Relaxed structures from a DFT study of Si on W's site in free-standing monolayer WSi2N4

They can include metastable forms and reference structures, such as a clean host or a free molecule. Learned potentials proposed many of the starting structures, and made any amorphous part.

A slab (N144Si73W35, charge +2), relaxed in HSE06:
252
Lattice="17.3367 0 0 -8.6683 15.014 0 0 0 23" pbc="T T F"
N 4.332 0.834 8.047
N 7.222 0.834 8.04
N 10.112 0.834 8.037
N 13.002 0.835 8.037
N 5.778 3.336 8.037
N 8.667 3.337 8.038
N 11.556 3.337 8.038
N 14.446 3.337 8.037
N -1.444 5.833 8.042
N 1.444 5.833 8.04
N 4.333 5.837 8.039
N 7.223 5.839 8.039
N 10.112 5.84 8.038
N 13.002 5.839 8.037
N -2.889 8.34 8.038
N 0.001 8.339 8.039
N 2.891 8.34 8.041
N 5.78 8.342 8.039
N 8.668 8.341 8.037
N 11.557 8.342 8.04
N -4.335 10.845 8.039
N -1.444 10.843 8.04
N 1.447 10.844 8.039
N 4.339 10.847 8.04
N 10.112 10.845 8.047
N -2.892 13.346 8.039
N 0.001 13.346 8.038
N 2.895 13.348 8.042
N 1.442 0.828 8.058
N 15.896 0.832 8.071
N -0.001 3.317 8.078
N 2.888 3.33 8.052
N 7.228 10.848 8.051
N -5.791 13.352 8.074
N 5.795 13.356 8.078
N 8.673 13.351 8.059
Si 2.885 1.662 8.52
Si 5.781 1.671 8.518
Si 8.669 1.669 8.518
Si 11.555 1.67 8.517
Si 14.443 1.67 8.512
Si -1.45 4.166 8.526
Si 1.444 4.169 8.518
Si 4.337 4.17 8.517
Si 7.224 4.171 8.518
Si 10.111 4.171 8.518
Si 12.999 4.172 8.517
Si -2.89 6.671 8.517
Si -0.001 6.671 8.518
Si 2.889 6.672 8.519
Si 5.779 6.673 8.517
Si 8.668 6.672 8.518
Si 11.557 6.672 8.518
Si -4.333 9.173 8.517
Si -1.444 9.174 8.518
Si 1.445 9.175 8.518
Si 4.335 9.176 8.519
Si 7.225 9.173 8.516
Si 10.112 9.172 8.518
Si -5.778 11.675 8.514
Si -2.888 11.676 8.519
Si 0.002 11.678 8.518
Si 2.89 11.679 8.518
Si 5.78 11.679 8.519
Si 8.671 11.684 8.519
Si -4.332 14.18 8.513
Si -1.443 14.18 8.518
Si 1.446 14.181 8.517
Si 4.335 14.186 8.526
Si 0.003 1.653 8.565
Si -7.233 14.185 8.573
Si 7.239 14.185 8.564
N 0.027 1.598 10.321
N 2.877 1.64 10.274
N 5.776 1.673 10.26
N 8.668 1.67 10.258
N 11.552 1.666 10.258
N 14.432 1.678 10.253
N -1.452 4.161 10.266
N 1.437 4.175 10.263
N 4.336 4.17 10.258
N 7.221 4.169 10.259
N 10.109 4.173 10.258
N 13.001 4.176 10.258
N -2.892 6.673 10.258
N 0.001 6.675 10.259
N 2.889 6.67 10.26
N 5.776 6.674 10.258
N 8.669 6.675 10.259
N 11.555 6.672 10.258
N -4.331 9.174 10.258
N -1.445 9.173 10.259
N 1.444 9.176 10.259
N 4.337 9.177 10.26
N 7.224 9.174 10.258
N 10.107 9.175 10.26
N -5.775 11.67 10.261
N -2.889 11.677 10.26
N 0.002 11.679 10.259
N 2.888 11.676 10.259
N 5.772 11.682 10.264
N 8.688 11.701 10.273
N -7.284 14.216 10.328
N -4.326 14.179 10.26
N -1.443 14.178 10.258
N 1.444 14.182 10.258
N 4.339 14.19 10.266
N 7.297 14.192 10.321
W 5.787 0.005 11.5
W 8.668 0 11.5
W 11.552 0.003 11.5
W 14.449 0.023 11.5
Si 17.28 0.033 11.502
W 1.424 2.542 11.5
W 4.325 2.499 11.5
W 7.226 2.501 11.5
W 10.11 2.505 11.5
W 12.995 2.506 11.5
W 15.871 2.49 11.5
W -0.008 5.008 11.5
W 2.899 5.003 11.5
W 5.778 5.008 11.5
W 8.666 5.006 11.5
W 11.554 5.005 11.5
W 14.442 5.008 11.5
W -4.335 7.507 11.5
W -1.445 7.506 11.5
W 1.443 7.51 11.5
W 4.332 7.508 11.5
W 7.22 7.506 11.5
W 10.115 7.505 11.5
W -2.886 10.007 11.5
W -0.001 10.01 11.5
W 2.886 10.009 11.5
W 5.785 10.002 11.5
W 8.666 10.018 11.5
W 11.558 9.999 11.5
W -7.185 12.49 11.5
W -4.33 12.509 11.5
W -1.441 12.51 11.5
W 1.446 12.512 11.5
W 4.328 12.516 11.5
W 7.181 12.511 11.5
W -5.74 14.989 11.5
N 0.027 1.597 12.679
N 2.877 1.639 12.727
N 5.776 1.673 12.74
N 8.668 1.67 12.742
N 11.552 1.666 12.742
N 14.432 1.677 12.747
N -1.452 4.161 12.735
N 1.437 4.175 12.737
N 4.336 4.171 12.742
N 7.221 4.169 12.741
N 10.109 4.173 12.742
N 13.001 4.176 12.742
N -2.892 6.673 12.742
N 0.001 6.675 12.741
N 2.889 6.67 12.74
N 5.776 6.674 12.742
N 8.669 6.675 12.741
N 11.555 6.672 12.742
N -4.331 9.174 12.742
N -1.445 9.173 12.741
N 1.444 9.176 12.741
N 4.336 9.177 12.74
N 7.224 9.174 12.742
N 10.107 9.175 12.741
N -5.775 11.67 12.74
N -2.889 11.677 12.74
N 0.002 11.679 12.741
N 2.888 11.676 12.741
N 5.772 11.682 12.736
N 8.688 11.701 12.728
N -7.284 14.216 12.673
N -4.326 14.179 12.74
N -1.443 14.178 12.742
N 1.444 14.182 12.742
N 4.339 14.19 12.734
N 7.297 14.192 12.68
Si 0.003 1.652 14.436
Si -7.233 14.185 14.428
Si 7.239 14.185 14.436
Si 2.885 1.662 14.481
Si 5.781 1.671 14.482
Si 8.669 1.669 14.482
Si 11.555 1.67 14.483
Si 14.444 1.67 14.488
Si -1.45 4.166 14.474
Si 1.444 4.169 14.482
Si 4.337 4.17 14.484
Si 7.224 4.171 14.482
Si 10.111 4.171 14.482
Si 12.999 4.172 14.483
Si -2.89 6.671 14.483
Si -0.001 6.671 14.482
Si 2.889 6.672 14.481
Si 5.779 6.673 14.483
Si 8.668 6.672 14.482
Si 11.557 6.672 14.482
Si -4.333 9.173 14.483
Si -1.444 9.174 14.481
Si 1.445 9.175 14.482
Si 4.335 9.176 14.481
Si 7.225 9.173 14.484
Si 10.112 9.172 14.482
Si -5.778 11.675 14.487
Si -2.888 11.676 14.481
Si 0.002 11.678 14.481
Si 2.89 11.679 14.482
Si 5.78 11.679 14.481
Si 8.671 11.684 14.481
Si -4.332 14.18 14.487
Si -1.442 14.18 14.482
Si 1.446 14.181 14.482
Si 4.335 14.186 14.474
N 1.442 0.828 14.942
N 15.896 0.832 14.929
N -0.001 3.317 14.922
N 2.888 3.33 14.948
N 7.228 10.848 14.949
N -5.791 13.352 14.926
N 5.795 13.356 14.922
N 8.673 13.351 14.942
N 4.332 0.834 14.953
N 7.222 0.834 14.96
N 10.112 0.834 14.963
N 13.002 0.835 14.963
N 5.778 3.336 14.963
N 8.667 3.337 14.962
N 11.556 3.337 14.962
N 14.446 3.337 14.963
N -1.444 5.832 14.958
N 1.444 5.833 14.96
N 4.333 5.837 14.961
N 7.223 5.839 14.961
N 10.112 5.839 14.962
N 13.002 5.839 14.963
N -2.889 8.34 14.962
N 0.001 8.339 14.961
N 2.891 8.34 14.959
N 5.78 8.342 14.961
N 8.668 8.341 14.963
N 11.557 8.342 14.96
N -4.335 10.845 14.961
N -1.444 10.843 14.96
N 1.447 10.844 14.961
N 4.339 10.847 14.96
N 10.112 10.845 14.954
N -2.891 13.346 14.961
N 0.001 13.346 14.962
N 2.895 13.348 14.958

A slab (N144Si73W35, charge -1, net moment 1 μB), relaxed in r2SCAN+rVV10:
252
Lattice="17.354 0 0 -8.677 15.029 0 0 0 23" pbc="T T F"
N 1.444 0.834 8.043
N 4.339 0.835 8.018
N 7.231 0.834 8.017
N 10.123 0.834 8.017
N 13.015 0.835 8.018
N 15.91 0.834 8.043
N 2.893 3.34 8.018
N 5.785 3.34 8.019
N 8.677 3.34 8.019
N 11.569 3.34 8.019
N 14.461 3.34 8.018
N -1.445 5.841 8.018
N 1.445 5.841 8.018
N 4.338 5.845 8.017
N 7.23 5.845 8.019
N 10.123 5.845 8.019
N 13.016 5.845 8.017
N -2.892 8.35 8.017
N 0 8.349 8.018
N 2.892 8.35 8.017
N 5.784 8.35 8.017
N 8.677 8.349 8.019
N 11.57 8.35 8.017
N -4.341 10.857 8.018
N -1.447 10.855 8.018
N 1.447 10.855 8.018
N 4.341 10.857 8.018
N 7.231 10.854 8.018
N 10.123 10.854 8.018
N -2.896 13.36 8.018
N 0 13.359 8.017
N 2.896 13.36 8.018
N 8.677 13.362 8.043
N 0 3.321 8.055
N -5.801 13.369 8.055
N 5.801 13.369 8.054
Si 2.889 1.668 8.519
Si 5.783 1.669 8.518
Si 8.677 1.669 8.517
Si 11.571 1.669 8.518
Si 14.465 1.668 8.519
Si -1.445 4.168 8.524
Si 1.445 4.168 8.524
Si 4.336 4.174 8.518
Si 7.23 4.174 8.518
Si 10.124 4.174 8.518
Si 13.017 4.174 8.518
Si -2.891 6.678 8.516
Si 0 6.676 8.518
Si 2.89 6.678 8.516
Si 5.783 6.68 8.517
Si 8.677 6.68 8.518
Si 11.57 6.68 8.517
Si -4.339 9.187 8.516
Si -1.446 9.184 8.517
Si 1.446 9.184 8.517
Si 4.339 9.187 8.516
Si 7.231 9.187 8.518
Si 10.123 9.187 8.518
Si -5.79 11.694 8.524
Si -2.895 11.691 8.518
Si 0 11.689 8.517
Si 2.895 11.691 8.518
Si 5.79 11.694 8.524
Si 8.677 11.694 8.52
Si -4.345 14.197 8.524
Si -1.449 14.193 8.516
Si 1.448 14.193 8.516
Si 4.345 14.197 8.524
Si 0 1.652 8.588
Si -7.247 14.203 8.588
Si 7.246 14.203 8.588
N 2.904 1.677 10.248
N 5.789 1.669 10.249
N 8.677 1.669 10.249
N 11.565 1.669 10.249
N 14.45 1.677 10.248
N 4.34 4.179 10.249
N 7.231 4.175 10.249
N 10.122 4.175 10.249
N 13.014 4.179 10.249
N -2.891 6.681 10.248
N 0 6.681 10.249
N 2.891 6.681 10.248
N 5.784 6.68 10.249
N 8.677 6.679 10.249
N 11.57 6.68 10.249
N -4.337 9.185 10.248
N -1.446 9.185 10.249
N 1.446 9.185 10.249
N 4.336 9.185 10.248
N 7.228 9.181 10.249
N 10.126 9.181 10.249
N -2.892 11.689 10.249
N 0 11.689 10.249
N 2.891 11.689 10.249
N 8.677 11.676 10.248
N -1.446 14.192 10.248
N 1.445 14.192 10.248
N 0 1.577 10.317
N -1.448 4.176 10.252
N 1.447 4.176 10.252
N -5.784 11.688 10.252
N 5.784 11.688 10.252
N -7.311 14.24 10.317
N -4.337 14.195 10.252
N 4.337 14.195 10.252
N 7.31 14.24 10.317
Si 0 0.001 11.5
W 2.895 0.013 11.5
W 14.458 0.013 11.5
W 1.459 2.501 11.5
W 4.343 2.508 11.5
W 7.232 2.504 11.5
W 10.122 2.504 11.5
W 13.011 2.508 11.5
W 15.895 2.501 11.5
W -2.891 5.011 11.5
W 0 5.007 11.5
W 2.891 5.011 11.5
W 5.785 5.011 11.5
W 8.677 5.01 11.5
W 11.569 5.011 11.5
W -4.337 7.515 11.5
W -1.446 7.515 11.5
W 1.445 7.515 11.5
W 4.337 7.515 11.5
W 7.229 7.514 11.5
W 10.124 7.514 11.5
W -5.783 10.02 11.5
W -2.892 10.02 11.5
W 0 10.019 11.5
W 2.892 10.02 11.5
W 5.783 10.02 11.5
W 8.677 10.014 11.5
W -4.341 12.526 11.5
W -1.446 12.524 11.5
W 1.446 12.524 11.5
W 4.34 12.525 11.5
W 7.24 12.515 11.5
W 10.114 12.515 11.5
W -2.892 15.027 11.5
W 0 15.027 11.5
W 2.892 15.027 11.5
N 0 1.577 12.683
N -1.448 4.176 12.748
N 1.447 4.176 12.748
N -5.784 11.688 12.748
N 5.784 11.688 12.748
N -7.311 14.24 12.683
N -4.337 14.195 12.748
N 4.337 14.195 12.748
N 7.31 14.24 12.683
N 2.904 1.677 12.752
N 5.789 1.669 12.751
N 8.677 1.669 12.751
N 11.565 1.669 12.751
N 14.45 1.677 12.752
N 4.34 4.179 12.751
N 7.231 4.175 12.751
N 10.122 4.175 12.751
N 13.014 4.179 12.751
N -2.891 6.681 12.752
N 0 6.681 12.751
N 2.891 6.681 12.752
N 5.784 6.68 12.751
N 8.677 6.679 12.751
N 11.57 6.68 12.751
N -4.337 9.185 12.752
N -1.446 9.185 12.751
N 1.446 9.185 12.751
N 4.336 9.185 12.752
N 7.228 9.181 12.751
N 10.126 9.181 12.751
N -2.892 11.689 12.751
N 0 11.689 12.751
N 2.891 11.689 12.751
N 8.677 11.676 12.752
N -1.446 14.192 12.752
N 1.445 14.192 12.752
Si 0 1.652 14.412
Si -7.247 14.203 14.413
Si 7.246 14.203 14.412
Si 2.889 1.668 14.481
Si 5.783 1.669 14.482
Si 8.677 1.669 14.483
Si 11.571 1.669 14.482
Si 14.465 1.668 14.481
Si -1.445 4.168 14.476
Si 1.445 4.168 14.476
Si 4.336 4.174 14.482
Si 7.23 4.174 14.482
Si 10.124 4.174 14.482
Si 13.017 4.174 14.482
Si -2.891 6.678 14.484
Si 0 6.676 14.482
Si 2.89 6.678 14.484
Si 5.783 6.68 14.483
Si 8.677 6.68 14.482
Si 11.57 6.68 14.483
Si -4.339 9.187 14.484
Si -1.446 9.184 14.483
Si 1.446 9.184 14.483
Si 4.339 9.187 14.484
Si 7.231 9.187 14.482
Si 10.123 9.187 14.482
Si -5.79 11.694 14.476
Si -2.895 11.691 14.482
Si 0 11.689 14.483
Si 2.895 11.691 14.482
Si 5.79 11.694 14.476
Si 8.677 11.694 14.481
Si -4.345 14.197 14.476
Si -1.449 14.193 14.484
Si 1.448 14.193 14.484
Si 4.345 14.197 14.476
N 0 3.321 14.945
N -5.801 13.369 14.945
N 5.801 13.369 14.946
N 1.444 0.834 14.957
N 4.339 0.835 14.982
N 7.231 0.834 14.983
N 10.123 0.834 14.983
N 13.015 0.835 14.982
N 15.91 0.834 14.957
N 2.893 3.34 14.982
N 5.785 3.34 14.981
N 8.677 3.34 14.981
N 11.569 3.34 14.981
N 14.461 3.34 14.982
N -1.445 5.841 14.982
N 1.445 5.841 14.982
N 4.338 5.845 14.983
N 7.23 5.845 14.981
N 10.123 5.845 14.981
N 13.016 5.845 14.983
N -2.892 8.35 14.983
N 0 8.349 14.982
N 2.892 8.35 14.983
N 5.784 8.35 14.983
N 8.677 8.349 14.981
N 11.57 8.35 14.983
N -4.341 10.857 14.982
N -1.447 10.855 14.982
N 1.447 10.855 14.982
N 4.341 10.857 14.982
N 7.231 10.854 14.982
N 10.123 10.854 14.982
N -2.896 13.36 14.982
N 0 13.359 14.983
N 2.896 13.36 14.982
N 8.677 13.362 14.958

A slab (N144Si73W35, charge -1, net moment 1 μB), relaxed in HSE06:
252
Lattice="17.3367 0 0 -8.6683 15.014 0 0 0 23" pbc="T T F"
N 1.44 0.832 8.05
N 4.332 0.834 8.031
N 7.222 0.834 8.027
N 10.112 0.834 8.026
N 13.001 0.835 8.024
N 2.888 3.335 8.031
N 5.778 3.336 8.027
N 8.667 3.336 8.028
N 11.557 3.337 8.027
N 14.446 3.339 8.024
N -1.443 5.837 8.025
N 1.444 5.836 8.027
N 4.333 5.838 8.027
N 7.223 5.838 8.028
N 10.113 5.839 8.027
N 13.003 5.84 8.025
N -2.888 8.342 8.025
N 0.001 8.341 8.027
N 2.89 8.342 8.026
N 5.778 8.34 8.026
N 8.668 8.34 8.027
N 11.559 8.341 8.025
N -4.335 10.846 8.025
N -1.444 10.844 8.027
N 1.447 10.845 8.028
N 4.338 10.848 8.026
N 7.224 10.842 8.024
N 10.114 10.841 8.024
N -2.893 13.346 8.027
N 0.001 13.346 8.026
N 2.895 13.347 8.026
N 15.894 0.836 8.052
N -0.001 3.319 8.062
N 8.671 13.347 8.052
N -5.794 13.354 8.062
N 5.799 13.358 8.066
Si 2.881 1.664 8.53
Si 5.776 1.667 8.527
Si 8.668 1.667 8.526
Si 11.56 1.667 8.527
Si 14.449 1.668 8.527
Si -1.446 4.165 8.533
Si 1.441 4.165 8.53
Si 4.332 4.169 8.527
Si 7.223 4.17 8.527
Si 10.113 4.17 8.527
Si 13.004 4.171 8.527
Si -2.888 6.672 8.524
Si -0.001 6.671 8.526
Si 2.888 6.672 8.526
Si 5.778 6.674 8.526
Si 8.668 6.673 8.527
Si 11.559 6.674 8.526
Si -4.334 9.177 8.524
Si -1.444 9.176 8.526
Si 1.446 9.176 8.526
Si 4.336 9.179 8.525
Si 7.224 9.177 8.527
Si 10.114 9.176 8.527
Si -5.784 11.679 8.533
Si -2.892 11.678 8.526
Si 0.001 11.678 8.526
Si 2.895 11.681 8.528
Si 5.787 11.683 8.534
Si 8.669 11.679 8.527
Si -4.341 14.18 8.53
Si -1.446 14.179 8.526
Si 1.449 14.179 8.525
Si 4.343 14.184 8.534
Si -0.001 1.652 8.596
Si -7.239 14.187 8.596
Si 7.243 14.191 8.599
N 0.008 1.584 10.326
N 2.888 1.667 10.264
N 5.78 1.668 10.258
N 8.667 1.667 10.257
N 11.551 1.668 10.257
N 14.427 1.679 10.254
N -1.449 4.173 10.258
N 1.443 4.177 10.26
N 4.334 4.171 10.258
N 7.222 4.17 10.258
N 10.111 4.171 10.258
N 12.999 4.178 10.257
N -2.889 6.675 10.256
N -0.001 6.675 10.257
N 2.888 6.675 10.257
N 5.777 6.672 10.257
N 8.667 6.671 10.258
N 11.558 6.673 10.257
N -4.332 9.175 10.256
N -1.444 9.176 10.257
N 1.445 9.176 10.258
N 4.333 9.176 10.256
N 7.22 9.17 10.257
N 10.118 9.169 10.257
N -5.779 11.672 10.258
N -2.888 11.676 10.257
N 0.001 11.678 10.257
N 2.892 11.679 10.259
N 5.783 11.677 10.259
N 8.668 11.654 10.254
N -7.294 14.229 10.327
N -4.33 14.176 10.26
N -1.444 14.178 10.257
N 1.445 14.178 10.256
N 4.336 14.184 10.26
N 7.325 14.238 10.323
W 5.781 -0.001 11.5
W 14.446 0.028 11.5
W 1.442 2.516 11.5
W 4.334 2.502 11.5
W 7.223 2.501 11.5
W 10.11 2.502 11.5
W 12.994 2.508 11.5
W 15.871 2.495 11.5
W -2.889 5.008 11.5
W -0.004 5.005 11.5
W 2.89 5.007 11.5
W 5.777 5.005 11.5
W 8.667 5.004 11.5
W 11.556 5.006 11.5
W -4.333 7.508 11.5
W -1.445 7.508 11.5
W 1.444 7.509 11.5
W 4.333 7.509 11.5
W 7.222 7.504 11.5
W 10.114 7.504 11.5
W -5.776 10.008 11.5
W -2.889 10.009 11.5
W 0.001 10.01 11.5
W 2.891 10.011 11.5
W 5.778 10.011 11.5
W 8.669 9.999 11.5
W -4.336 12.508 11.5
W -1.444 12.51 11.5
W 1.447 12.512 11.5
W 4.343 12.517 11.5
W 7.247 12.496 11.5
W 10.096 12.497 11.5
W -5.768 15.005 11.5
W 0.001 15.012 11.5
W 2.891 15.012 11.5
Si 8.626 14.989 11.5
N 0.008 1.584 12.674
N 2.888 1.667 12.736
N 5.78 1.668 12.742
N 8.667 1.667 12.743
N 11.551 1.668 12.743
N 14.427 1.679 12.746
N -1.449 4.173 12.741
N 1.443 4.177 12.74
N 4.334 4.171 12.742
N 7.222 4.17 12.742
N 10.111 4.171 12.742
N 12.999 4.178 12.743
N -2.889 6.675 12.744
N -0.001 6.675 12.743
N 2.888 6.675 12.743
N 5.777 6.672 12.743
N 8.667 6.671 12.742
N 11.558 6.673 12.743
N -4.332 9.175 12.744
N -1.444 9.176 12.743
N 1.445 9.176 12.742
N 4.333 9.176 12.744
N 7.22 9.17 12.743
N 10.118 9.169 12.743
N -5.779 11.672 12.742
N -2.888 11.676 12.743
N 0.001 11.678 12.743
N 2.892 11.679 12.741
N 5.783 11.677 12.741
N 8.668 11.654 12.746
N -7.294 14.229 12.673
N -4.33 14.176 12.74
N -1.444 14.178 12.743
N 1.445 14.178 12.744
N 4.336 14.184 12.74
N 7.325 14.238 12.677
Si -0.001 1.652 14.404
Si -7.239 14.187 14.404
Si 7.243 14.191 14.401
Si 2.881 1.664 14.47
Si 5.776 1.667 14.473
Si 8.668 1.667 14.474
Si 11.56 1.667 14.473
Si 14.449 1.668 14.472
Si -1.446 4.165 14.467
Si 1.441 4.165 14.47
Si 4.332 4.169 14.473
Si 7.223 4.17 14.473
Si 10.113 4.17 14.473
Si 13.004 4.171 14.473
Si -2.888 6.672 14.476
Si -0.001 6.671 14.474
Si 2.888 6.672 14.474
Si 5.778 6.674 14.474
Si 8.668 6.673 14.473
Si 11.559 6.674 14.474
Si -4.334 9.177 14.476
Si -1.444 9.176 14.474
Si 1.446 9.176 14.474
Si 4.336 9.179 14.475
Si 7.224 9.177 14.473
Si 10.114 9.176 14.473
Si -5.784 11.679 14.467
Si -2.892 11.678 14.474
Si 0.001 11.678 14.474
Si 2.895 11.681 14.472
Si 5.787 11.683 14.466
Si 8.669 11.679 14.473
Si -4.341 14.18 14.47
Si -1.446 14.179 14.474
Si 1.449 14.179 14.475
Si 4.343 14.184 14.466
N 15.894 0.836 14.948
N -0.001 3.319 14.938
N 8.671 13.347 14.948
N -5.794 13.354 14.938
N 5.799 13.358 14.934
N 1.44 0.832 14.95
N 4.332 0.834 14.969
N 7.222 0.834 14.973
N 10.112 0.834 14.974
N 13.001 0.835 14.976
N 2.888 3.335 14.969
N 5.778 3.336 14.973
N 8.667 3.336 14.972
N 11.557 3.337 14.973
N 14.446 3.339 14.976
N -1.443 5.837 14.975
N 1.444 5.836 14.973
N 4.333 5.838 14.973
N 7.223 5.838 14.972
N 10.113 5.839 14.973
N 13.003 5.84 14.975
N -2.888 8.342 14.975
N 0.001 8.341 14.973
N 2.89 8.342 14.974
N 5.778 8.34 14.974
N 8.668 8.34 14.973
N 11.559 8.341 14.975
N -4.335 10.846 14.975
N -1.444 10.844 14.973
N 1.447 10.845 14.972
N 4.338 10.848 14.974
N 7.224 10.842 14.976
N 10.114 10.841 14.976
N -2.893 13.346 14.973
N 0.001 13.346 14.974
N 2.895 13.347 14.974

A slab (N144Si73W35, charge -2), relaxed in r2SCAN+rVV10:
252
Lattice="17.354 0 0 -8.677 15.029 0 0 0 23" pbc="T T F"
N 1.444 0.834 8.037
N 4.34 0.835 8.011
N 7.231 0.834 8.013
N 10.122 0.834 8.013
N 13.013 0.835 8.011
N 15.908 0.834 8.037
N -0.001 3.319 8.05
N 2.893 3.341 8.011
N 5.784 3.34 8.015
N 8.676 3.339 8.016
N 11.569 3.34 8.016
N 14.46 3.341 8.012
N -1.445 5.841 8.011
N 1.444 5.841 8.011
N 4.337 5.845 8.013
N 7.23 5.845 8.016
N 10.123 5.845 8.016
N 13.016 5.845 8.013
N -2.892 8.35 8.012
N 0 8.349 8.014
N 2.891 8.35 8.013
N 5.783 8.349 8.013
N 8.676 8.349 8.015
N 11.57 8.349 8.013
N -4.341 10.857 8.01
N -1.447 10.854 8.014
N 1.446 10.854 8.014
N 4.34 10.857 8.011
N 7.229 10.853 8.011
N 10.124 10.853 8.011
N -5.803 13.369 8.049
N -2.896 13.359 8.01
N 0 13.358 8.012
N 2.895 13.359 8.011
N 8.676 13.36 8.037
N 5.802 13.369 8.05
Si 2.888 1.667 8.522
Si 5.781 1.667 8.52
Si 8.677 1.667 8.519
Si 11.572 1.667 8.521
Si 14.465 1.667 8.523
Si -1.444 4.166 8.526
Si 1.443 4.166 8.526
Si 4.334 4.173 8.521
Si 7.229 4.174 8.521
Si 10.124 4.174 8.521
Si 13.019 4.173 8.521
Si -2.89 6.677 8.517
Si 0 6.675 8.519
Si 2.889 6.677 8.518
Si 5.782 6.681 8.52
Si 8.676 6.681 8.521
Si 11.571 6.681 8.519
Si -4.339 9.188 8.517
Si -1.447 9.184 8.518
Si 1.446 9.184 8.519
Si 4.338 9.188 8.518
Si 7.23 9.188 8.521
Si 10.123 9.188 8.52
Si -5.791 11.696 8.525
Si -2.896 11.691 8.519
Si 0 11.689 8.519
Si 2.896 11.691 8.52
Si 5.79 11.696 8.526
Si 8.676 11.694 8.522
Si -4.348 14.196 8.525
Si -1.45 14.192 8.517
Si 1.449 14.192 8.518
Si 4.347 14.196 8.527
Si -0.001 1.648 8.599
Si -7.25 14.205 8.599
Si 7.249 14.205 8.599
N 2.913 1.682 10.245
N 5.791 1.668 10.249
N 8.677 1.668 10.249
N 11.562 1.668 10.249
N 14.44 1.682 10.246
N -1.448 4.177 10.248
N 1.447 4.177 10.248
N 4.34 4.181 10.249
N 7.231 4.175 10.249
N 10.122 4.175 10.249
N 13.013 4.181 10.249
N -2.891 6.682 10.247
N 0 6.68 10.249
N 2.89 6.682 10.247
N 5.783 6.68 10.249
N 8.676 6.678 10.249
N 11.57 6.68 10.249
N -4.336 9.184 10.247
N -1.446 9.185 10.248
N 1.445 9.185 10.249
N 4.335 9.185 10.247
N 7.226 9.179 10.249
N 10.127 9.179 10.248
N -5.783 11.687 10.248
N -2.892 11.689 10.249
N 0 11.688 10.248
N 2.891 11.689 10.249
N 5.783 11.687 10.248
N 8.676 11.665 10.245
N -4.336 14.194 10.248
N -1.445 14.191 10.247
N 1.445 14.191 10.247
N 4.335 14.194 10.248
N -0.001 1.562 10.318
N -7.325 14.248 10.318
N 7.324 14.248 10.319
Si 0 -0.001 11.5
W 2.896 0.022 11.499
W 14.458 0.022 11.5
W 1.467 2.497 11.5
W 4.345 2.509 11.5
W 7.232 2.504 11.5
W 10.121 2.504 11.5
W 13.008 2.509 11.5
W 15.886 2.497 11.5
W -2.888 5.011 11.5
W -0.001 5.003 11.5
W 2.887 5.011 11.5
W 5.784 5.011 11.5
W 8.676 5.01 11.5
W 11.569 5.011 11.5
W -4.337 7.516 11.5
W -1.446 7.515 11.5
W 1.445 7.515 11.5
W 4.336 7.516 11.5
W 7.229 7.513 11.5
W 10.124 7.513 11.5
W -5.781 10.022 11.5
W -2.892 10.02 11.5
W 0 10.019 11.5
W 2.891 10.02 11.5
W 5.78 10.022 11.5
W 8.677 10.011 11.5
W -4.344 12.527 11.5
W -1.447 12.523 11.5
W 1.446 12.524 11.5
W 4.344 12.527 11.5
W 7.248 12.51 11.5
W 10.105 12.51 11.499
W -2.893 15.024 11.5
W 0 15.026 11.5
W 2.893 15.024 11.5
N -0.001 1.562 12.681
N -7.325 14.248 12.68
N 7.323 14.248 12.682
N 2.913 1.681 12.754
N 5.791 1.668 12.751
N 8.677 1.668 12.752
N 11.562 1.669 12.752
N 14.44 1.682 12.755
N -1.448 4.177 12.752
N 1.447 4.177 12.752
N 4.34 4.181 12.751
N 7.231 4.175 12.751
N 10.122 4.175 12.751
N 13.013 4.181 12.752
N -2.891 6.682 12.753
N -0.001 6.68 12.752
N 2.89 6.682 12.754
N 5.783 6.68 12.752
N 8.677 6.678 12.751
N 11.57 6.68 12.752
N -4.336 9.185 12.753
N -1.446 9.185 12.752
N 1.445 9.185 12.752
N 4.335 9.185 12.754
N 7.226 9.179 12.751
N 10.127 9.179 12.751
N -5.784 11.687 12.751
N -2.892 11.689 12.751
N 0 11.688 12.752
N 2.891 11.689 12.752
N 5.783 11.687 12.752
N 8.677 11.665 12.754
N -4.336 14.194 12.751
N -1.445 14.191 12.753
N 1.445 14.191 12.753
N 4.335 14.194 12.752
Si -0.001 1.648 14.4
Si -7.251 14.205 14.4
Si 7.249 14.205 14.401
Si 2.887 1.667 14.477
Si 5.781 1.667 14.479
Si 8.676 1.667 14.481
Si 11.572 1.667 14.48
Si 14.465 1.667 14.478
Si -1.444 4.166 14.474
Si 1.443 4.166 14.474
Si 4.334 4.173 14.48
Si 7.229 4.174 14.48
Si 10.124 4.174 14.48
Si 13.019 4.173 14.48
Si -2.89 6.677 14.483
Si -0.001 6.675 14.481
Si 2.889 6.677 14.483
Si 5.782 6.681 14.481
Si 8.676 6.681 14.48
Si 11.571 6.681 14.481
Si -4.339 9.188 14.483
Si -1.447 9.184 14.482
Si 1.446 9.184 14.482
Si 4.338 9.188 14.483
Si 7.23 9.188 14.48
Si 10.123 9.188 14.479
Si -5.791 11.696 14.473
Si -2.897 11.691 14.481
Si 0 11.689 14.482
Si 2.896 11.691 14.481
Si 5.79 11.696 14.474
Si 8.677 11.694 14.477
Si -4.348 14.196 14.474
Si -1.45 14.192 14.483
Si 1.449 14.192 14.483
Si 4.347 14.196 14.474
N 0 3.319 14.95
N -5.804 13.37 14.949
N 1.444 0.834 14.962
N 4.34 0.835 14.988
N 7.231 0.834 14.987
N 10.122 0.834 14.987
N 13.013 0.835 14.989
N 15.908 0.834 14.963
N 2.893 3.341 14.989
N 5.784 3.34 14.985
N 8.676 3.339 14.985
N 11.569 3.34 14.985
N 14.46 3.341 14.989
N -1.445 5.841 14.99
N 1.444 5.841 14.99
N 4.338 5.845 14.987
N 7.23 5.845 14.985
N 10.123 5.845 14.985
N 13.015 5.845 14.987
N -2.892 8.35 14.988
N -0.001 8.349 14.987
N 2.891 8.35 14.988
N 5.783 8.35 14.987
N 8.677 8.349 14.985
N 11.57 8.35 14.987
N -4.341 10.857 14.989
N -1.447 10.855 14.986
N 1.446 10.855 14.987
N 4.34 10.857 14.99
N 7.23 10.853 14.989
N 10.123 10.853 14.988
N -2.896 13.359 14.989
N -0.001 13.358 14.988
N 2.895 13.359 14.99
N 5.802 13.369 14.951
N 8.677 13.36 14.962
